Relaxed structures: Pm-3m HfIr3(110) on Cm ScAl3N4(010) [wurtzite (11-20)]

5 cells of HfIr3(110) on 2 of ScAl3N4(010), with [1-10] along [001]; the film is strained by +3.0% and +0.7% in the plane and −0.8% along its normal. The learned potential PET-MAD placed the film on the substrate, for up to three pairs of terminations. DFT then relaxed up to 6 Å on each side of the interface, with the rest of the substrate held and the rest of the film rigid, and the same atoms of each slab alone.

The strained slab of Pm-3m HfIr3(110) alone (25 Hf and 75 Ir atoms), relaxed in r2SCAN+rVV10:
100
Lattice="5.592 0 0 0.0007 20.2223 0 0 0 25.6" pbc="T T F"
Ir 0.154 0.76 6.759
Ir 2.908 0.76 6.759
Ir 0.154 4.804 6.759
Ir 2.908 4.804 6.759
Ir 0.154 8.849 6.759
Ir 2.908 8.849 6.759
Ir 0.154 12.893 6.759
Ir 2.908 12.893 6.759
Ir 0.154 16.938 6.759
Ir 2.909 16.938 6.759
Hf 1.53 2.782 7.992
Ir 4.327 2.782 7.956
Hf 1.53 6.827 7.992
Ir 4.327 6.827 7.956
Hf 1.531 10.871 7.992
Ir 4.327 10.871 7.956
Hf 1.531 14.916 7.992
Ir 4.327 14.916 7.956
Hf 1.531 18.96 7.992
Ir 4.327 18.96 7.956
Ir 0.136 0.76 9.36
Ir 2.925 0.76 9.36
Ir 0.136 4.804 9.36
Ir 2.925 4.804 9.36
Ir 0.136 8.849 9.36
Ir 2.926 8.849 9.36
Ir 0.136 12.893 9.36
Ir 2.926 12.893 9.36
Ir 0.136 16.938 9.36
Ir 2.926 16.938 9.36
Ir 1.531 2.782 10.735
Hf 4.327 2.782 10.739
Ir 1.531 6.827 10.735
Hf 4.327 6.827 10.739
Ir 1.531 10.871 10.735
Hf 4.327 10.871 10.739
Ir 1.531 14.915 10.735
Hf 4.327 14.916 10.739
Ir 1.531 18.96 10.735
Hf 4.327 18.96 10.739
Ir 0.133 0.759 12.099
Ir 2.929 0.76 12.098
Ir 0.133 4.804 12.099
Ir 2.929 4.805 12.098
Ir 0.133 8.848 12.099
Ir 2.929 8.849 12.098
Ir 0.133 12.893 12.099
Ir 2.929 12.894 12.098
Ir 0.134 16.937 12.099
Ir 2.929 16.938 12.098
Hf 1.53 2.782 13.475
Ir 4.325 2.783 13.475
Hf 1.53 6.827 13.475
Ir 4.325 6.827 13.475
Hf 1.531 10.871 13.475
Ir 4.325 10.872 13.475
Hf 1.531 14.916 13.475
Ir 4.326 14.916 13.475
Hf 1.531 18.96 13.475
Ir 4.326 18.961 13.475
Ir 0.14 0.758 14.865
Ir 2.923 0.759 14.863
Ir 0.14 4.803 14.865
Ir 2.924 4.803 14.863
Ir 0.14 8.847 14.865
Ir 2.924 8.848 14.863
Ir 0.14 12.892 14.865
Ir 2.924 12.892 14.863
Ir 0.141 16.936 14.865
Ir 2.924 16.937 14.863
Ir 1.532 2.782 16.248
Hf 4.323 2.783 16.197
Ir 1.532 6.826 16.248
Hf 4.323 6.827 16.197
Ir 1.532 10.871 16.248
Hf 4.323 10.871 16.197
Ir 1.532 14.915 16.248
Hf 4.323 14.916 16.197
Ir 1.533 18.96 16.248
Hf 4.323 18.96 16.197
Ir 0.131 0.757 17.661
Ir 2.935 0.757 17.666
Ir 0.131 4.801 17.661
Ir 2.935 4.802 17.666
Ir 0.131 8.846 17.661
Ir 2.935 8.847 17.666
Ir 0.131 12.89 17.661
Ir 2.936 12.891 17.666
Ir 0.131 16.935 17.661
Ir 2.936 16.935 17.666
Ir 4.327 2.78 18.83
Ir 4.327 6.824 18.83
Ir 4.327 10.869 18.83
Ir 4.327 14.913 18.83
Ir 4.327 18.958 18.83
Hf 1.529 2.782 18.858
Hf 1.529 6.827 18.858
Hf 1.529 10.871 18.858
Hf 1.529 14.916 18.858
Hf 1.53 18.96 18.858

The interface (72 Al, 25 Hf, 75 Ir, 96 N and 24 Sc atoms), relaxed in r2SCAN+rVV10:
292
Lattice="5.592 0 0 0.0007 20.2223 0 0 0 46.08" pbc="T T F"
Sc 2.716 4.989 7.043
Sc 2.717 15.1 7.043
N 4.553 9.406 7.124
N 4.553 19.517 7.124
N 4.642 4.471 7.327
N 4.642 14.582 7.327
N 2.857 1.934 7.409
N 2.779 6.927 7.404
N 2.858 12.045 7.409
N 2.779 17.038 7.404
Al 3.014 0.13 7.493
Al 4.407 7.66 7.528
Al 3.014 10.241 7.493
Al 4.408 17.771 7.528
Al 4.484 2.709 7.62
Al 4.484 12.82 7.62
N 1.727 4.414 8.738
Sc 0.026 10.06 8.719
N 1.728 14.525 8.738
Sc 0.026 20.172 8.719
Al 5.574 5.096 8.816
Al 5.574 15.207 8.816
N 0.006 2.033 8.915
Al 1.829 2.548 8.864
N 0.002 7.06 8.872
Al 1.869 7.601 8.86
N 2.005 9.515 8.857
N 0.006 12.145 8.915
Al 1.83 12.659 8.864
N 0.002 17.171 8.872
Al 1.869 17.712 8.86
N 2.005 19.626 8.857
Sc 2.772 5.04 10.395
N 4.581 9.48 10.396
Sc 2.773 15.152 10.395
N 4.581 19.592 10.396
Al 2.841 0.035 10.464
N 2.82 2.008 10.468
Al 4.686 2.615 10.505
N 4.776 4.523 10.461
N 2.784 7.117 10.483
Al 4.636 7.603 10.489
Al 2.841 10.146 10.464
N 2.82 12.119 10.468
Al 4.686 12.726 10.505
N 4.776 14.634 10.461
N 2.784 17.228 10.483
Al 4.636 17.714 10.489
Sc 0.001 -0.002 12.049
N 0.002 2.079 12.049
Al 1.863 2.544 12.049
N 1.758 4.414 12.049
Al 0.037 5.108 12.049
N 0.039 7.068 12.049
Al 1.907 7.681 12.049
N 1.998 9.583 12.049
Sc 0.002 10.11 12.049
N 0.003 12.19 12.049
Al 1.863 12.656 12.049
N 1.758 14.525 12.049
Al 0.037 15.219 12.049
N 0.04 17.179 12.049
Al 1.907 17.792 12.049
N 1.998 19.694 12.049
Al 2.833 0.052 13.65
N 2.835 2.012 13.65
Al 4.702 2.625 13.65
N 4.794 4.527 13.65
Sc 2.797 5.054 13.65
N 2.799 7.134 13.65
Al 4.659 7.6 13.65
N 4.554 9.47 13.65
Al 2.833 10.163 13.65
N 2.835 12.123 13.65
Al 4.703 12.736 13.65
N 4.794 14.639 13.65
Sc 2.798 15.165 13.65
N 2.799 17.245 13.65
Al 4.659 17.711 13.65
N 4.555 19.581 13.65
Sc 0.001 -0.002 15.251
N 0.002 2.079 15.251
Al 1.863 2.544 15.251
N 1.758 4.414 15.251
Al 0.037 5.108 15.251
N 0.039 7.068 15.251
Al 1.907 7.681 15.251
N 1.998 9.583 15.251
Sc 0.002 10.11 15.251
N 0.003 12.19 15.251
Al 1.863 12.656 15.251
N 1.758 14.525 15.251
Al 0.037 15.219 15.251
N 0.04 17.179 15.251
Al 1.907 17.792 15.251
N 1.998 19.694 15.251
Al 2.833 0.052 16.852
N 2.835 2.012 16.852
Al 4.702 2.625 16.852
N 4.794 4.527 16.852
Sc 2.797 5.054 16.852
N 2.799 7.134 16.852
Al 4.659 7.6 16.852
N 4.554 9.47 16.852
Al 2.833 10.163 16.852
N 2.835 12.123 16.852
Al 4.703 12.736 16.852
N 4.794 14.639 16.852
Sc 2.798 15.165 16.852
N 2.799 17.245 16.852
Al 4.659 17.711 16.852
N 4.555 19.581 16.852
Sc 0.001 -0.002 18.452
N 0.002 2.079 18.452
Al 1.863 2.544 18.452
N 1.758 4.414 18.452
Al 0.037 5.108 18.452
N 0.039 7.068 18.452
Al 1.907 7.681 18.452
N 1.998 9.583 18.452
Sc 0.002 10.11 18.452
N 0.003 12.19 18.452
Al 1.863 12.656 18.452
N 1.758 14.525 18.452
Al 0.037 15.219 18.452
N 0.04 17.179 18.452
Al 1.907 17.792 18.452
N 1.998 19.694 18.452
N 2.824 1.996 20.026
Al 4.686 2.592 20.024
N 4.772 4.495 20.022
N 2.796 7.105 19.997
Al 4.632 7.614 20.004
Al 2.808 10.158 20.047
N 2.815 12.132 20.027
Al 4.68 12.739 20.028
N 2.844 17.232 20.042
Al 2.847 0.037 20.065
Sc 2.788 5.03 20.069
N 4.54 9.496 20.065
N 4.791 14.643 20.073
Sc 2.782 15.158 20.127
Al 4.704 17.706 20.072
N 4.605 19.588 20.145
N 5.58 7.059 21.548
Al 1.841 7.639 21.527
Al 1.805 12.663 21.549
N 5.569 1.977 21.578
Al 1.803 2.53 21.566
Al 5.585 5.104 21.613
N 1.917 9.536 21.59
N 5.535 12.202 21.643
N 0.166 17.142 21.646
N 1.717 4.401 21.674
Sc 5.526 10.099 21.719
Al 0.045 15.173 21.702
Al 2.025 17.778 21.672
N 2.01 19.69 21.686
N 1.797 14.524 21.826
Sc 5.578 20.129 21.856
N 2.801 2.02 23.133
Al 4.644 2.557 23.137
N 4.696 4.415 23.139
N 2.767 7.066 23.087
N 2.716 11.988 23.1
Al 2.839 0.138 23.249
Al 4.583 7.581 23.154
Al 2.716 10.053 23.223
Al 4.491 12.739 23.183
N 2.992 17.241 23.203
Sc 2.737 4.995 23.323
N 4.453 9.446 23.311
N 4.704 14.635 23.294
Al 4.918 17.484 23.29
Sc 2.734 15.258 23.578
N 4.496 19.364 23.557
Al 1.469 12.612 24.265
Al 1.634 7.629 24.421
N 5.576 1.73 24.523
N 0.04 6.856 24.465
Al 1.682 2.466 24.603
Al 5.509 5.061 24.688
N 5.368 12.155 24.725
N 1.756 9.447 24.764
Al 3.054 18.314 24.775
N 1.633 4.285 24.896
N 0.277 16.929 24.918
N 2.089 19.923 24.927
Al 5.531 15.006 25.045
Sc 5.284 10.152 25.059
N 1.711 14.207 25.072
Sc 5.587 19.889 25.253
Ir 4.777 2.022 26.41
Ir 4.378 17.09 26.615
Ir 4.689 13.114 26.691
Hf 1.563 16.993 26.809
Hf 2.463 0.667 26.882
Hf 1.883 4.888 26.865
Hf 2.004 9.149 26.87
Ir 4.637 4.922 27.018
Hf 1.965 13.238 26.97
Ir 4.719 8.923 27.138
Ir 3.247 6.936 28.126
Ir 0.476 11.062 28.134
Ir 3.324 11.058 28.141
Ir 0.365 15.078 28.135
Ir 0.441 19.077 28.096
Ir 0.578 2.927 28.246
Ir 0.505 6.932 28.175
Ir 3.256 15.146 28.161
Ir 3.277 18.891 28.174
Ir 3.242 2.97 28.252
Ir 1.849 0.861 29.532
Hf 4.653 0.859 29.505
Ir 1.877 4.966 29.613
Ir 1.868 9.033 29.572
Ir 1.852 13.056 29.599
Hf 4.64 13.052 29.551
Ir 1.847 17.076 29.561
Hf 4.706 17.087 29.612
Hf 4.69 4.971 29.68
Hf 4.659 9.025 29.684
Ir 0.468 2.9 30.944
Ir 3.284 2.9 30.939
Ir 0.481 6.999 30.93
Ir 3.272 6.984 30.934
Ir 0.475 11.054 30.935
Ir 3.273 11.056 30.936
Ir 0.459 15.066 30.927
Ir 3.268 15.08 30.923
Ir 0.471 19.119 30.932
Ir 3.276 19.108 30.919
Hf 1.868 0.912 32.311
Ir 4.663 0.913 32.311
Hf 1.869 4.956 32.311
Ir 4.663 4.957 32.311
Hf 1.869 9.001 32.311
Ir 4.663 9.002 32.311
Hf 1.869 13.045 32.311
Ir 4.664 13.046 32.311
Hf 1.869 17.09 32.311
Ir 4.664 17.091 32.311
Ir 0.471 2.935 33.687
Ir 3.267 2.933 33.688
Ir 0.471 6.979 33.687
Ir 3.267 6.978 33.688
Ir 0.471 11.024 33.687
Ir 3.268 11.022 33.688
Ir 0.471 15.068 33.687
Ir 3.268 15.067 33.688
Ir 0.471 19.113 33.687
Ir 3.268 19.111 33.688
Ir 1.869 0.912 35.059
Hf 4.663 0.914 35.076
Ir 1.869 4.957 35.059
Hf 4.663 4.959 35.076
Ir 1.869 9.001 35.059
Hf 4.663 9.003 35.076
Ir 1.869 13.045 35.059
Hf 4.663 13.048 35.076
Ir 1.869 17.09 35.059
Hf 4.663 17.092 35.076
Ir 0.487 2.933 36.435
Ir 3.251 2.936 36.436
Ir 0.487 6.977 36.435
Ir 3.251 6.98 36.436
Ir 0.487 11.022 36.435
Ir 3.251 11.025 36.436
Ir 0.487 15.066 36.435
Ir 3.251 15.069 36.436
Ir 0.487 19.11 36.435
Ir 3.251 19.113 36.436
Hf 1.868 0.915 37.816
Hf 1.868 4.96 37.816
Hf 1.868 9.004 37.816
Hf 1.868 13.049 37.816
Hf 1.869 17.093 37.816
Ir 4.664 0.913 37.882
Ir 4.665 4.957 37.882
Ir 4.665 9.002 37.882
Ir 4.665 13.046 37.882
Ir 4.665 17.09 37.882
Ir 0.474 2.935 39.045
Ir 3.273 2.931 39.043
Ir 0.474 6.979 39.045
Ir 3.273 6.976 39.043
Ir 0.475 11.023 39.045
Ir 3.273 11.02 39.043
Ir 0.475 15.068 39.045
Ir 3.273 15.065 39.043
Ir 0.475 19.112 39.045
Ir 3.273 19.109 39.043

The strained slab of Pm-3m HfIr3(110) alone (25 Hf and 75 Ir atoms), relaxed in r2SCAN+rVV10:
100
Lattice="5.592 0 0 0.0007 20.2223 0 0 0 25.6" pbc="T T F"
Hf 1.895 0.851 6.758
Ir 4.691 0.85 6.807
Hf 1.898 4.895 6.758
Ir 4.694 4.895 6.807
Hf 1.896 8.94 6.758
Ir 4.692 8.939 6.807
Hf 1.896 12.984 6.758
Ir 4.692 12.984 6.807
Hf 1.898 17.029 6.758
Ir 4.694 17.028 6.807
Ir 0.494 2.873 7.938
Ir 3.298 2.873 7.939
Ir 0.494 6.917 7.939
Ir 3.298 6.917 7.939
Ir 0.494 10.962 7.938
Ir 3.298 10.962 7.94
Ir 0.495 15.006 7.938
Ir 3.299 15.006 7.939
Ir 0.495 19.05 7.939
Ir 3.298 19.051 7.94
Ir 1.896 0.851 9.362
Hf 4.692 0.851 9.421
Ir 1.896 4.895 9.362
Hf 4.691 4.896 9.421
Ir 1.896 8.939 9.362
Hf 4.692 8.94 9.421
Ir 1.897 12.984 9.362
Hf 4.692 12.985 9.421
Ir 1.897 17.028 9.362
Hf 4.692 17.029 9.421
Ir 0.499 2.873 10.756
Ir 3.293 2.873 10.755
Ir 0.499 6.918 10.756
Ir 3.293 6.918 10.755
Ir 0.499 10.962 10.756
Ir 3.293 10.962 10.755
Ir 0.499 15.007 10.756
Ir 3.293 15.007 10.755
Ir 0.499 19.051 10.756
Ir 3.293 19.051 10.755
Hf 1.896 0.851 12.126
Ir 4.691 0.852 12.126
Hf 1.896 4.895 12.126
Ir 4.691 4.896 12.126
Hf 1.896 8.94 12.126
Ir 4.691 8.941 12.126
Hf 1.896 12.984 12.126
Ir 4.691 12.985 12.126
Hf 1.897 17.029 12.126
Ir 4.691 17.03 12.126
Ir 0.498 2.874 13.502
Ir 3.295 2.872 13.503
Ir 0.498 6.918 13.502
Ir 3.295 6.917 13.503
Ir 0.498 10.963 13.502
Ir 3.295 10.961 13.503
Ir 0.499 15.007 13.502
Ir 3.295 15.006 13.503
Ir 0.499 19.052 13.502
Ir 3.295 19.05 13.503
Ir 1.896 0.851 14.874
Hf 4.69 0.853 14.891
Ir 1.896 4.896 14.874
Hf 4.691 4.898 14.891
Ir 1.896 8.94 14.874
Hf 4.691 8.942 14.891
Ir 1.897 12.984 14.874
Hf 4.691 12.987 14.891
Ir 1.897 17.029 14.874
Hf 4.691 17.031 14.891
Ir 0.514 2.872 16.25
Ir 3.279 2.875 16.251
Ir 0.514 6.916 16.25
Ir 3.279 6.919 16.251
Ir 0.515 10.961 16.25
Ir 3.279 10.964 16.251
Ir 0.515 15.005 16.25
Ir 3.279 15.008 16.251
Ir 0.515 19.049 16.25
Ir 3.279 19.052 16.251
Hf 1.896 0.854 17.631
Hf 1.896 4.899 17.631
Hf 1.896 8.943 17.631
Hf 1.896 12.988 17.631
Hf 1.896 17.032 17.631
Ir 4.692 0.852 17.697
Ir 4.692 4.896 17.697
Ir 4.692 8.941 17.697
Ir 4.692 12.985 17.697
Ir 4.692 17.029 17.697
Ir 0.502 2.874 18.86
Ir 3.3 2.87 18.858
Ir 0.502 6.918 18.86
Ir 3.301 6.915 18.858
Ir 0.502 10.962 18.86
Ir 3.301 10.959 18.858
Ir 0.502 15.007 18.86
Ir 3.301 15.004 18.858
Ir 3.301 19.048 18.858
Ir 0.502 19.051 18.86
